Relaxed structures from a DFT study of Au at the coincidence interface of Cu(111) with N-terminated TiN(111)

They can include metastable forms and reference structures, such as a clean host or a free molecule. Learned potentials proposed many of the starting structures, and made any amorphous part.

A periodic cell (AuCu83N36Ti27), relaxed in r2SCAN with the first 30 atoms held:
147
Lattice="7.5849 4.3791 0 -7.5849 4.3791 0 0 0 22.9093" pbc="T T T"
Ti -0.851 1.461 18.439
Ti -3.37 2.925 18.439
Ti 1.687 2.925 18.439
Ti -5.907 4.39 18.439
Ti -0.851 4.391 18.439
Ti 4.206 4.391 18.439
Ti -3.379 5.839 18.439
Ti 1.677 5.84 18.439
Ti -0.841 7.304 18.439
N -5.062 2.926 19.383
N -0.005 2.925 19.383
N 5.052 2.926 19.383
N -0.005 0.006 19.515
N -2.533 1.466 19.525
N 2.523 1.466 19.525
N -2.533 4.385 19.515
N 2.523 4.385 19.515
N -0.005 5.845 19.525
Cu -1.255 0.756 21.129
Cu -2.557 2.927 21.129
Cu 2.499 2.927 21.129
Cu -6.315 5.093 21.129
Cu -3.784 5.135 21.129
Cu -1.259 5.093 21.129
Cu 1.273 5.135 21.129
Cu 3.798 5.093 21.129
Cu -0.029 7.306 21.129
Cu -5.062 2.926 21.278
Cu -0.005 2.925 21.278
Cu 5.052 2.926 21.278
Cu -0.005 0.005 0.265
Cu -1.284 2.195 0.311
Cu 1.264 2.184 0.309
Cu 3.774 2.195 0.309
Cu -5.056 4.396 0.309
Cu -2.534 4.384 0.265
Cu 0 4.397 0.31
Cu 2.523 4.383 0.265
Cu 5.058 4.397 0.31
Cu -1.263 6.563 0.31
Cu 1.245 6.573 0.311
Cu 3.793 6.562 0.31
Cu -2.534 1.466 2.374
Cu -0.007 1.461 2.355
Cu 2.523 1.466 2.368
Cu -6.328 3.657 2.354
Cu -3.794 3.655 2.354
Cu -1.274 3.659 2.357
Cu 1.262 3.656 2.353
Cu 3.786 3.657 2.355
Cu 6.322 3.657 2.356
Cu -2.535 5.841 2.354
Cu -0.006 5.845 2.374
Cu 2.522 5.837 2.357
Cu -1.265 0.739 4.42
Cu 1.259 0.735 4.411
Cu -2.536 2.927 4.42
Cu -0.01 2.929 4.411
Cu 2.525 2.928 4.411
Cu 5.059 2.93 4.411
Cu -3.795 5.115 4.411
Cu -1.271 5.119 4.419
Cu 1.259 5.111 4.419
Cu 3.79 5.111 4.42
Cu 0.001 7.306 4.419
Cu 2.525 7.297 4.412
Cu 1.239 2.209 6.448
Cu 3.811 2.21 6.449
Cu -5.058 4.361 6.448
Cu -0.003 0.007 6.472
Cu -1.278 2.199 6.481
Cu -2.53 4.385 6.472
Cu -0.01 4.396 6.478
Cu 2.527 4.387 6.472
Cu 5.062 4.395 6.48
Cu -1.256 6.579 6.478
Cu 1.258 6.565 6.479
Cu 3.793 6.565 6.48
Cu -0.066 1.452 8.548
Cu -3.75 3.609 8.548
Cu -1.266 3.663 8.543
Cu 1.245 3.712 8.543
Cu 3.81 3.719 8.547
Cu 6.324 3.654 8.542
Cu -2.474 5.832 8.543
Cu 2.521 5.842 8.543
Cu 1.223 7.993 8.543
Cu -2.531 1.467 8.585
Au 2.526 1.468 8.622
Cu -0.003 5.847 8.584
Cu -5.061 2.926 10.5
Cu -0.001 2.926 10.5
Cu 5.053 2.924 10.499
Cu -2.495 2.914 10.646
Cu -1.263 5.13 10.646
Cu 1.245 5.112 10.645
Cu 6.289 5.09 10.645
Cu 3.781 5.153 10.646
Cu 0.007 7.294 10.646
Cu 1.212 0.732 10.731
Cu 2.546 2.97 10.73
Cu -3.769 5.074 10.73
N -0.003 0.006 12.258
N -2.529 1.464 12.263
N 2.527 1.464 12.283
N -2.529 4.381 12.258
N 2.53 4.386 12.258
N -0.001 5.843 12.263
N -5.056 2.927 12.397
N 0.001 2.921 12.397
N 5.052 2.924 12.397
Ti -1.693 2.925 13.339
Ti 0.844 4.39 13.34
Ti 5.901 4.391 13.339
Ti -1.684 5.841 13.34
Ti 3.373 5.84 13.34
Ti 0.837 7.303 13.34
Ti 0.844 1.464 13.359
Ti 3.367 2.923 13.359
Ti -4.215 4.389 13.36
N -0.848 1.463 14.665
N -3.371 2.924 14.665
N 1.684 2.926 14.667
N -5.903 4.384 14.667
N -0.847 4.386 14.661
N 4.211 4.387 14.665
N -3.372 5.843 14.667
N 1.682 5.842 14.661
N -0.843 7.305 14.662
Ti -0.002 0.004 15.891
Ti -2.531 1.465 15.891
Ti 2.525 1.465 15.896
Ti -5.06 2.924 15.892
Ti -0.003 2.926 15.891
Ti 5.055 2.925 15.891
Ti -2.53 4.386 15.891
Ti 2.524 4.385 15.891
Ti -0.003 5.844 15.889
N 0.84 1.464 17.119
N -1.691 2.925 17.118
N 3.366 2.926 17.119
N -4.216 4.386 17.119
N 0.84 4.387 17.119
N 5.897 4.387 17.118
N -1.688 5.843 17.119
N 3.369 5.843 17.119
N 0.837 7.304 17.118

A periodic cell (AuCu83N36Ti27), relaxed in r2SCAN with the first 30 atoms held:
147
Lattice="7.5849 4.3791 0 -7.5849 4.3791 0 0 0 22.9093" pbc="T T T"
Ti -0.851 1.461 18.439
Ti -3.37 2.925 18.439
Ti 1.687 2.925 18.439
Ti -5.907 4.39 18.439
Ti -0.851 4.391 18.439
Ti 4.206 4.391 18.439
Ti -3.379 5.839 18.439
Ti 1.677 5.84 18.439
Ti -0.841 7.304 18.439
N -5.062 2.926 19.383
N -0.005 2.925 19.383
N 5.052 2.926 19.383
N -0.005 0.006 19.515
N -2.533 1.466 19.525
N 2.523 1.466 19.525
N -2.533 4.385 19.515
N 2.523 4.385 19.515
N -0.005 5.845 19.525
Cu -1.255 0.756 21.129
Cu -2.557 2.927 21.129
Cu 2.499 2.927 21.129
Cu -6.315 5.093 21.129
Cu -3.784 5.135 21.129
Cu -1.259 5.093 21.129
Cu 1.273 5.135 21.129
Cu 3.798 5.093 21.129
Cu -0.029 7.306 21.129
Cu -5.062 2.926 21.278
Cu -0.005 2.925 21.278
Cu 5.052 2.926 21.278
Cu -0.004 0.005 0.266
Cu -1.281 2.196 0.309
Cu 1.266 2.184 0.307
Cu 3.775 2.196 0.309
Cu -5.054 4.396 0.31
Cu -2.534 4.385 0.266
Cu 0.002 4.397 0.307
Cu 2.524 4.385 0.263
Cu 5.06 4.397 0.31
Cu -1.264 6.565 0.311
Cu 1.247 6.574 0.309
Cu 3.795 6.565 0.31
Cu 1.266 3.658 2.35
Cu -2.527 1.47 2.369
Cu -0.003 1.462 2.353
Cu 2.524 1.466 2.367
Cu -6.326 3.655 2.357
Cu -3.791 3.658 2.361
Cu -1.27 3.661 2.353
Cu 3.788 3.661 2.352
Cu 6.322 3.658 2.361
Cu -2.536 5.844 2.358
Cu -0.005 5.847 2.367
Cu 2.526 5.842 2.353
Cu -1.258 0.741 4.42
Cu -5.055 2.923 4.42
Cu -2.523 2.934 4.42
Cu -0.001 2.928 4.405
Cu 2.53 2.928 4.405
Cu 5.052 2.933 4.42
Cu -6.321 5.107 4.41
Cu -3.798 5.119 4.421
Cu -1.274 5.124 4.411
Cu 1.264 5.12 4.405
Cu 3.803 5.125 4.406
Cu -0.003 7.303 4.421
Cu 1.268 2.162 6.435
Cu -0.027 4.412 6.436
Cu 2.564 4.409 6.419
Cu -3.776 2.205 6.479
Cu -1.264 2.201 6.487
Cu 3.789 2.199 6.485
Cu -7.583 4.379 6.471
Cu -5.053 4.383 6.483
Cu -2.535 4.395 6.471
Cu 5.072 4.402 6.479
Cu -1.269 6.584 6.484
Cu 1.261 6.577 6.485
Cu -6.326 3.669 8.545
Cu -3.779 3.659 8.547
Cu 3.854 3.673 8.541
Cu 6.332 3.662 8.547
Cu -2.533 5.839 8.546
Cu 2.558 5.895 8.539
Cu -0.03 1.414 8.552
Cu -2.523 1.475 8.591
Cu -1.321 3.672 8.551
Au 1.287 3.665 8.551
Cu -5.022 5.796 8.596
Cu -0.027 5.902 8.598
Cu -5.065 2.934 10.504
Cu -0.053 2.901 10.542
Cu -2.524 7.299 10.505
Cu -1.285 5.138 10.65
Cu 3.768 5.131 10.642
Cu 1.249 0.754 10.651
Cu -2.529 2.915 10.658
Cu 2.573 2.898 10.712
Cu -3.799 5.086 10.655
Cu 1.231 5.134 10.72
Cu 6.286 5.091 10.655
Cu 0.014 7.323 10.654
N -0.002 0.004 12.257
N -2.53 1.463 12.268
N 2.526 1.464 12.267
N -2.531 4.383 12.257
N 2.527 4.384 12.26
N -0.003 5.841 12.27
N -5.059 2.924 12.399
N -0.002 2.924 12.415
N 5.054 2.923 12.399
Ti 0.844 1.457 13.345
Ti -1.697 2.925 13.345
Ti -4.214 4.391 13.344
Ti 5.9 4.39 13.342
Ti -1.685 5.839 13.342
Ti 3.372 5.839 13.341
Ti 0.835 7.304 13.344
Ti 3.365 2.927 13.353
Ti 0.845 4.389 13.359
N -0.847 1.462 14.666
N -3.372 2.925 14.664
N 1.684 2.924 14.668
N -5.904 4.385 14.664
N -0.848 4.386 14.667
N 4.21 4.386 14.665
N -3.375 5.842 14.664
N 1.682 5.843 14.665
N -0.844 7.303 14.664
Ti -0.003 0.004 15.891
Ti -2.533 1.463 15.891
Ti 2.524 1.465 15.892
Ti -5.06 2.924 15.89
Ti -0.003 2.924 15.893
Ti 5.054 2.924 15.892
Ti -2.532 4.385 15.891
Ti 2.526 4.385 15.893
Ti -0.003 5.844 15.893
N 0.84 1.464 17.119
N -1.692 2.925 17.118
N 3.366 2.924 17.119
N -4.217 4.386 17.119
N 0.84 4.386 17.119
N 5.896 4.386 17.118
N -1.688 5.843 17.119
N 3.369 5.843 17.119
N 0.837 7.304 17.119

A periodic cell (AuCu83N36Ti27), relaxed in r2SCAN with the first 30 atoms held:
147
Lattice="7.5849 4.3791 0 -7.5849 4.3791 0 0 0 22.9093" pbc="T T T"
Ti -0.851 1.461 18.439
Ti -3.37 2.925 18.439
Ti 1.687 2.925 18.439
Ti -5.907 4.39 18.439
Ti -0.851 4.391 18.439
Ti 4.206 4.391 18.439
Ti -3.379 5.839 18.439
Ti 1.677 5.84 18.439
Ti -0.841 7.304 18.439
N -5.062 2.926 19.383
N -0.005 2.925 19.383
N 5.052 2.926 19.383
N -0.005 0.006 19.515
N -2.533 1.466 19.525
N 2.523 1.466 19.525
N -2.533 4.385 19.515
N 2.523 4.385 19.515
N -0.005 5.845 19.525
Cu -1.255 0.756 21.129
Cu -2.557 2.927 21.129
Cu 2.499 2.927 21.129
Cu -6.315 5.093 21.129
Cu -3.784 5.135 21.129
Cu -1.259 5.093 21.129
Cu 1.273 5.135 21.129
Cu 3.798 5.093 21.129
Cu -0.029 7.306 21.129
Cu -5.062 2.926 21.278
Cu -0.005 2.925 21.278
Cu 5.052 2.926 21.278
Cu -0.006 0.003 0.262
Cu -1.283 2.195 0.305
Cu 1.265 2.183 0.304
Cu 3.773 2.195 0.307
Cu -5.057 4.396 0.307
Cu -2.535 4.385 0.262
Cu 0.001 4.396 0.304
Cu 2.524 4.385 0.262
Cu 5.059 4.396 0.307
Cu -1.264 6.562 0.307
Cu 1.246 6.573 0.307
Cu 3.793 6.564 0.307
Cu -0.007 1.458 2.344
Cu -1.274 3.658 2.344
Cu 1.265 3.657 2.344
Cu -2.532 1.467 2.361
Cu 2.52 1.466 2.362
Cu -6.329 3.653 2.353
Cu -3.797 3.658 2.352
Cu 3.788 3.659 2.352
Cu 6.32 3.652 2.352
Cu -2.538 5.841 2.353
Cu -0.006 5.842 2.362
Cu 2.525 5.841 2.353
Cu -1.266 0.73 4.401
Cu 1.258 0.731 4.401
Cu -5.061 2.925 4.419
Cu -2.536 2.93 4.401
Cu -0.004 2.926 4.389
Cu 2.528 2.93 4.401
Cu 5.052 2.925 4.419
Cu -3.807 5.121 4.41
Cu -1.274 5.116 4.4
Cu 1.266 5.116 4.401
Cu 3.8 5.121 4.41
Cu -0.004 7.292 4.41
Cu -1.275 2.192 6.434
Cu 1.269 2.192 6.434
Cu -2.555 4.4 6.437
Cu -0.002 4.396 6.434
Cu 2.55 4.4 6.436
Cu -0.002 8.737 6.436
Cu -3.786 2.203 6.48
Cu 3.779 2.204 6.481
Cu -5.069 4.392 6.48
Cu 5.066 4.392 6.479
Cu -1.269 6.563 6.48
Cu 1.262 6.564 6.481
Cu -0.007 1.396 8.419
Cu -1.324 3.694 8.419
Cu 1.324 3.688 8.418
Cu -3.798 3.665 8.535
Cu 3.799 3.675 8.534
Cu -2.551 5.843 8.534
Cu 2.535 5.844 8.535
Cu -1.255 8.019 8.534
Cu 1.257 8.028 8.535
Cu -2.524 1.472 8.576
Cu 2.518 1.471 8.576
Cu -0.002 5.838 8.576
Au -0.003 2.925 10.387
Cu -5.06 2.925 10.495
Cu 5.053 2.925 10.495
Cu -2.571 2.933 10.647
Cu 2.597 2.933 10.634
Cu 6.286 5.05 10.635
Cu -6.31 5.077 10.648
Cu -3.819 5.104 10.638
Cu 1.285 5.146 10.646
Cu 3.79 5.14 10.639
Cu -1.309 5.174 10.636
Cu 0.017 7.292 10.638
N -0.003 0.004 12.26
N -2.529 1.464 12.271
N 2.526 1.464 12.271
N -2.529 4.384 12.26
N 2.527 4.383 12.26
N -0.002 5.842 12.271
N -5.058 2.924 12.398
N 5.055 2.924 12.397
N -0.002 2.924 12.476
Ti 3.363 2.925 13.337
Ti -4.212 4.391 13.339
Ti 5.901 4.391 13.338
Ti -1.684 5.839 13.338
Ti 3.373 5.838 13.338
Ti 0.834 7.304 13.338
Ti 0.849 1.451 13.362
Ti -1.704 2.925 13.361
Ti 0.849 4.399 13.361
N -0.849 1.459 14.674
N -3.375 2.925 14.668
N 1.689 2.924 14.674
N -5.902 4.383 14.668
N -0.849 4.39 14.674
N 4.21 4.385 14.665
N -3.375 5.843 14.664
N 1.683 5.845 14.667
N -0.844 7.304 14.665
Ti -0.004 0.004 15.894
Ti -2.532 1.463 15.895
Ti 2.526 1.465 15.895
Ti -5.06 2.925 15.893
Ti -0.003 2.925 15.899
Ti 5.053 2.924 15.892
Ti -2.532 4.386 15.894
Ti 2.526 4.385 15.894
Ti -0.004 5.845 15.895
N 0.84 1.464 17.12
N -1.692 2.925 17.12
N 3.366 2.925 17.119
N -4.217 4.386 17.12
N 0.84 4.387 17.121
N 5.896 4.386 17.119
N -1.689 5.844 17.119
N 3.368 5.843 17.12
N 0.837 7.304 17.12

A periodic cell (AuCu83N36Ti27), relaxed in r2SCAN with the first 30 atoms held:
147
Lattice="7.5849 4.3791 0 -7.5849 4.3791 0 0 0 22.9093" pbc="T T T"
Ti -0.851 1.461 18.439
Ti -3.37 2.925 18.439
Ti 1.687 2.925 18.439
Ti -5.907 4.39 18.439
Ti -0.851 4.391 18.439
Ti 4.206 4.391 18.439
Ti -3.379 5.839 18.439
Ti 1.677 5.84 18.439
Ti -0.841 7.304 18.439
N -5.062 2.926 19.383
N -0.005 2.925 19.383
N 5.052 2.926 19.383
N -0.005 0.006 19.515
N -2.533 1.466 19.525
N 2.523 1.466 19.525
N -2.533 4.385 19.515
N 2.523 4.385 19.515
N -0.005 5.845 19.525
Cu -1.255 0.756 21.129
Cu -2.557 2.927 21.129
Cu 2.499 2.927 21.129
Cu -6.315 5.093 21.129
Cu -3.784 5.135 21.129
Cu -1.259 5.093 21.129
Cu 1.273 5.135 21.129
Cu 3.798 5.093 21.129
Cu -0.029 7.306 21.129
Cu -5.062 2.926 21.278
Cu -0.005 2.925 21.278
Cu 5.052 2.926 21.278
Cu 0.003 0.003 0.261
Cu -1.276 2.193 0.306
Cu 1.272 2.182 0.302
Cu 3.781 2.192 0.303
Cu -5.048 4.393 0.306
Cu -2.528 4.382 0.261
Cu 0.007 4.395 0.306
Cu 2.53 4.382 0.258
Cu 5.066 4.395 0.305
Cu -1.257 6.562 0.305
Cu 1.252 6.571 0.307
Cu 3.8 6.561 0.305
Cu 0.01 1.459 2.344
Cu -3.78 3.648 2.349
Cu 1.276 3.654 2.341
Cu 3.801 3.655 2.341
Cu -2.522 5.837 2.344
Cu 2.535 5.834 2.345
Cu -1.247 8.034 2.348
Cu -2.517 1.464 2.363
Cu -6.314 3.65 2.35
Cu -1.261 3.655 2.35
Cu -5.048 5.84 2.355
Cu 0.005 5.843 2.365
Cu -1.233 0.739 4.402
Cu -2.512 2.92 4.417
Cu 0.014 2.926 4.395
Cu 2.546 2.922 4.386
Cu -6.3 5.106 4.395
Cu -3.777 5.105 4.394
Cu -1.258 5.116 4.407
Cu 1.276 5.111 4.398
Cu 3.814 5.111 4.396
Cu -2.506 7.304 4.392
Cu 0.018 7.3 4.417
Cu 2.545 7.286 4.407
Cu 1.288 2.187 6.43
Cu -5.03 4.354 6.438
Cu 0.001 4.399 6.443
Cu 2.553 4.385 6.422
Cu 5.113 4.4 6.432
Cu -3.765 6.565 6.427
Cu -3.761 2.173 6.478
Cu -1.233 2.2 6.474
Cu -7.543 4.384 6.461
Cu -2.517 4.381 6.463
Cu -1.243 6.576 6.474
Cu 1.282 6.555 6.481
Cu 1.239 3.687 8.415
Cu 3.895 3.701 8.398
Cu -5.025 5.758 8.438
Cu 0.038 1.457 8.528
Cu -6.293 3.639 8.531
Cu -3.751 3.625 8.527
Cu -1.256 3.674 8.528
Cu -2.507 5.836 8.525
Cu 2.555 5.817 8.541
Cu -1.198 8.043 8.521
Cu -2.472 1.474 8.572
Cu 0.016 5.851 8.58
Au 2.602 2.928 10.396
Cu -5.028 2.919 10.498
Cu -0.003 2.936 10.485
Cu -2.435 7.317 10.483
Cu -1.224 0.725 10.635
Cu -2.465 2.926 10.633
Cu -3.746 5.043 10.621
Cu -6.304 5.095 10.643
Cu -1.243 5.141 10.64
Cu 3.854 5.187 10.642
Cu 0.056 7.306 10.636
Cu 1.264 5.136 10.658
N -0.004 0.004 12.258
N -2.535 1.468 12.266
N -2.535 4.382 12.256
N 2.515 4.412 12.339
N -5.07 5.817 12.344
N -0.005 5.844 12.267
N -5.062 2.924 12.401
N -0.002 2.925 12.396
N 5.047 2.925 12.393
Ti -1.691 2.926 13.336
Ti 3.356 2.926 13.34
Ti 5.895 4.39 13.332
Ti -1.691 5.84 13.335
Ti 0.83 7.305 13.343
Ti 0.836 1.461 13.354
Ti -4.214 4.384 13.351
Ti 0.836 4.392 13.357
Ti 3.37 5.848 13.355
N -0.853 1.462 14.665
N -3.371 2.926 14.674
N 1.679 2.925 14.676
N -5.909 4.382 14.675
N -0.853 4.388 14.666
N 4.209 4.385 14.67
N -3.376 5.844 14.67
N 1.676 5.848 14.675
N -0.848 7.305 14.662
Ti -0.01 0.006 15.893
Ti -2.531 1.466 15.897
Ti 2.523 1.464 15.897
Ti -5.062 2.925 15.899
Ti -0.012 2.925 15.897
Ti 5.054 2.925 15.892
Ti -2.531 4.384 15.896
Ti 2.523 4.386 15.898
Ti -0.009 5.845 15.894
N 0.838 1.464 17.119
N -1.692 2.925 17.123
N 3.364 2.925 17.12
N -4.219 4.387 17.122
N 0.838 4.387 17.119
N 5.894 4.385 17.12
N -1.69 5.845 17.12
N 3.366 5.843 17.122
N 0.835 7.304 17.119

A slab (AuCu83N36Ti27), relaxed in r2SCAN with the first 30 atoms held:
147
Lattice="7.5849 4.3791 0 -7.5849 4.3791 0 0 0 34.14" pbc="T T F"
Ti -0.851 1.46 12.562
Ti -3.37 2.925 12.562
Ti 1.687 2.925 12.562
Ti -5.908 4.39 12.562
Ti -0.851 4.39 12.562
Ti 4.206 4.39 12.562
Ti -3.38 5.839 12.562
Ti 1.677 5.839 12.562
Ti -0.842 7.304 12.562
N -5.062 2.925 13.506
N -0.005 2.925 13.506
N 5.052 2.925 13.506
N -0.005 0.006 13.638
N -2.534 1.465 13.649
N 2.523 1.465 13.649
N -2.534 4.385 13.638
N 2.523 4.385 13.638
N -0.005 5.844 13.649
Cu -1.256 0.756 15.253
Cu -2.558 2.927 15.253
Cu 2.499 2.927 15.253
Cu -6.316 5.093 15.253
Cu -3.784 5.134 15.253
Cu -1.259 5.093 15.253
Cu 1.273 5.135 15.253
Cu 3.798 5.093 15.253
Cu -0.029 7.306 15.253
Cu -5.062 2.925 15.401
Cu -0.005 2.925 15.401
Cu 5.052 2.925 15.401
N -0.006 0.006 6.5
N -2.534 1.466 6.5
N 2.523 1.466 6.5
N -5.062 2.925 6.5
N -0.006 2.925 6.501
N 5.051 2.925 6.5
N -2.534 4.385 6.5
N 2.523 4.385 6.5
N -0.006 5.845 6.5
Ti 0.837 1.466 7.308
Ti -1.691 2.925 7.308
Ti 3.365 2.925 7.308
Ti -4.219 4.385 7.308
Ti 0.837 4.385 7.308
Ti 5.894 4.385 7.308
Ti -1.691 5.845 7.308
Ti 3.365 5.845 7.308
Ti 0.837 7.305 7.308
N -0.849 1.465 8.845
N -3.376 2.925 8.845
N 1.681 2.925 8.845
N -5.905 4.385 8.845
N -0.848 4.385 8.845
N 4.208 4.385 8.845
N -3.377 5.844 8.845
N 1.68 5.844 8.845
N -0.847 7.304 8.845
Ti -0.005 0.005 9.991
Ti -2.533 1.464 9.991
Ti 2.524 1.464 9.991
Ti -5.061 2.924 9.992
Ti -0.005 2.924 9.992
Ti 5.052 2.924 9.992
Ti -2.533 4.384 9.991
Ti 2.524 4.384 9.991
Ti -0.005 5.844 9.991
N 0.838 1.465 11.236
N -1.69 2.924 11.236
N 3.366 2.924 11.236
N -4.219 4.384 11.236
N 0.838 4.384 11.236
N 5.894 4.384 11.236
N -1.69 5.844 11.236
N 3.366 5.844 11.236
N 0.838 7.303 11.236
Cu -0.005 0.008 17.307
Cu -2.533 4.387 17.307
Cu 2.524 4.387 17.308
Cu -1.281 2.198 17.353
Cu 1.265 2.186 17.354
Cu 3.775 2.198 17.354
Cu -5.054 4.398 17.353
Cu 0.003 4.397 17.353
Cu 5.059 4.397 17.353
Cu -1.263 6.565 17.354
Cu 1.247 6.577 17.354
Cu 3.793 6.566 17.354
Cu -2.534 1.469 19.423
Cu -0.007 1.465 19.409
Cu 2.523 1.47 19.424
Cu -6.329 3.663 19.408
Cu -3.792 3.661 19.407
Cu -1.272 3.662 19.408
Cu 1.264 3.66 19.409
Cu 3.784 3.662 19.409
Cu 6.32 3.66 19.408
Cu -2.534 5.844 19.408
Cu -0.005 5.848 19.422
Cu 2.522 5.844 19.408
Cu -1.268 0.741 21.479
Cu 1.259 0.743 21.482
Cu -5.059 2.933 21.47
Cu -2.531 2.933 21.477
Cu -0.002 2.931 21.473
Cu 2.525 2.933 21.483
Cu 5.053 2.931 21.472
Cu -3.794 5.122 21.481
Cu -1.267 5.12 21.479
Cu 1.263 5.121 21.481
Cu 3.787 5.121 21.481
Cu -0.003 7.312 21.478
Cu -0.005 0.013 23.543
Cu -3.796 2.205 23.541
Cu -1.267 2.203 23.541
Cu 1.261 2.204 23.549
Cu 3.79 2.204 23.549
Cu -5.059 4.393 23.542
Cu -2.53 4.393 23.543
Cu -0.002 4.392 23.542
Cu 5.053 4.393 23.542
Cu -1.267 6.582 23.541
Cu 1.263 6.585 23.541
Cu 2.525 4.392 23.55
Cu -2.53 1.476 25.599
Cu -0.002 1.475 25.604
Cu 2.528 1.464 25.602
Cu -6.322 3.666 25.599
Cu -3.792 3.666 25.599
Cu -1.264 3.664 25.6
Cu 1.254 3.671 25.604
Cu 3.802 3.671 25.604
Cu 6.32 3.664 25.6
Cu -2.527 5.854 25.603
Cu 0.001 5.856 25.599
Cu 2.528 5.857 25.603
Cu -1.268 0.745 27.642
Cu -5.059 2.935 27.64
Cu -2.531 2.935 27.64
Cu -1.266 5.124 27.64
Cu -0.003 7.314 27.641
Cu -0.054 2.934 27.665
Cu -6.35 5.08 27.664
Cu -3.769 5.079 27.664
Cu 1.236 5.169 27.664
Cu 3.815 5.169 27.665
Cu -2.479 7.313 27.665
Au 2.526 2.933 27.867

A slab (AuCu83N36Ti27), relaxed in r2SCAN with the first 30 atoms held:
147
Lattice="7.5849 4.3791 0 -7.5849 4.3791 0 0 0 34.14" pbc="T T F"
Ti -0.851 1.46 12.562
Ti -3.37 2.925 12.562
Ti 1.687 2.925 12.562
Ti -5.908 4.39 12.562
Ti -0.851 4.39 12.562
Ti 4.206 4.39 12.562
Ti -3.38 5.839 12.562
Ti 1.677 5.839 12.562
Ti -0.842 7.304 12.562
N -5.062 2.925 13.506
N -0.005 2.925 13.506
N 5.052 2.925 13.506
N -0.005 0.006 13.638
N -2.534 1.465 13.649
N 2.523 1.465 13.649
N -2.534 4.385 13.638
N 2.523 4.385 13.638
N -0.005 5.844 13.649
Cu -1.256 0.756 15.253
Cu -2.558 2.927 15.253
Cu 2.499 2.927 15.253
Cu -6.316 5.093 15.253
Cu -3.784 5.134 15.253
Cu -1.259 5.093 15.253
Cu 1.273 5.135 15.253
Cu 3.798 5.093 15.253
Cu -0.029 7.306 15.253
Cu -5.062 2.925 15.401
Cu -0.005 2.925 15.401
Cu 5.052 2.925 15.401
N -0.005 0.006 6.5
N -2.534 1.466 6.5
N 2.523 1.466 6.501
N -5.062 2.925 6.5
N -0.006 2.925 6.501
N 5.051 2.925 6.501
N -2.534 4.385 6.501
N 2.523 4.385 6.5
N -0.005 5.845 6.5
Ti 0.837 1.466 7.308
Ti -1.691 2.925 7.308
Ti 3.366 2.925 7.308
Ti -4.219 4.385 7.308
Ti 0.837 4.385 7.308
Ti 5.894 4.385 7.308
Ti -1.691 5.845 7.308
Ti 3.366 5.845 7.308
Ti 0.837 7.305 7.308
N -0.848 1.465 8.845
N -3.375 2.925 8.845
N 1.681 2.925 8.845
N -5.905 4.385 8.845
N -0.848 4.385 8.845
N 4.208 4.385 8.845
N -3.377 5.844 8.845
N 1.68 5.844 8.845
N -0.847 7.304 8.845
Ti -0.005 0.005 9.991
Ti -2.533 1.464 9.992
Ti 2.524 1.464 9.991
Ti -5.061 2.924 9.993
Ti -0.005 2.924 9.992
Ti 5.052 2.924 9.993
Ti -2.533 4.384 9.991
Ti 2.524 4.384 9.991
Ti -0.005 5.843 9.991
N 0.838 1.465 11.236
N -1.69 2.924 11.236
N 3.366 2.924 11.236
N -4.219 4.384 11.236
N 0.838 4.384 11.236
N 5.894 4.384 11.236
N -1.69 5.844 11.236
N 3.366 5.844 11.236
N 0.838 7.304 11.236
Cu -0.004 0.007 17.307
Cu -2.533 4.386 17.307
Cu 2.524 4.385 17.307
Cu -1.282 2.197 17.354
Cu 1.265 2.185 17.352
Cu 3.775 2.197 17.352
Cu -5.054 4.397 17.351
Cu 0.002 4.398 17.354
Cu 5.06 4.397 17.354
Cu -1.262 6.565 17.355
Cu 1.247 6.575 17.355
Cu 3.794 6.563 17.354
Cu -2.533 1.467 19.428
Cu -0.007 1.464 19.406
Cu 2.523 1.467 19.418
Cu -6.328 3.659 19.406
Cu -3.793 3.657 19.405
Cu -1.275 3.662 19.41
Cu 1.262 3.658 19.405
Cu 3.786 3.66 19.405
Cu 6.324 3.66 19.41
Cu -2.534 5.843 19.406
Cu -0.005 5.847 19.428
Cu 2.522 5.838 19.41
Cu -1.263 0.742 21.486
Cu 1.259 0.738 21.472
Cu -2.536 2.93 21.486
Cu -0.011 2.934 21.467
Cu 2.525 2.931 21.471
Cu 5.063 2.934 21.466
Cu -3.793 5.117 21.472
Cu -1.272 5.121 21.486
Cu 1.26 5.113 21.486
Cu 3.79 5.113 21.486
Cu 0.002 7.31 21.485
Cu 2.526 7.298 21.467
Cu 1.232 2.217 23.507
Cu 3.82 2.217 23.506
Cu -5.059 4.355 23.507
Cu -0.002 0.01 23.555
Cu -3.795 2.191 23.552
Cu -1.274 2.205 23.552
Cu -2.531 4.389 23.556
Cu -0.01 4.394 23.552
Cu 2.526 4.389 23.556
Cu 5.063 4.394 23.551
Cu -1.258 6.584 23.551
Cu 1.262 6.57 23.552
Cu -2.527 1.472 25.627
Cu -0.057 1.471 25.631
Au 2.529 1.472 25.641
Cu -3.761 3.613 25.632
Cu -1.262 3.661 25.626
Cu 1.238 3.713 25.632
Cu 3.821 3.713 25.632
Cu 6.32 3.661 25.626
Cu -2.47 5.849 25.631
Cu 0.001 5.852 25.627
Cu 2.529 5.853 25.626
Cu 1.235 7.992 25.632
Cu -5.057 2.933 27.685
Cu -2.518 2.926 27.687
Cu 0.001 2.93 27.685
Cu 5.054 2.93 27.685
Cu -1.255 5.114 27.687
Cu 1.264 5.134 27.687
Cu 3.791 5.134 27.687
Cu 6.309 5.114 27.687
Cu -0.013 7.305 27.687
Cu 1.221 0.718 27.756
Cu 2.527 2.979 27.757
Cu -3.752 5.097 27.758
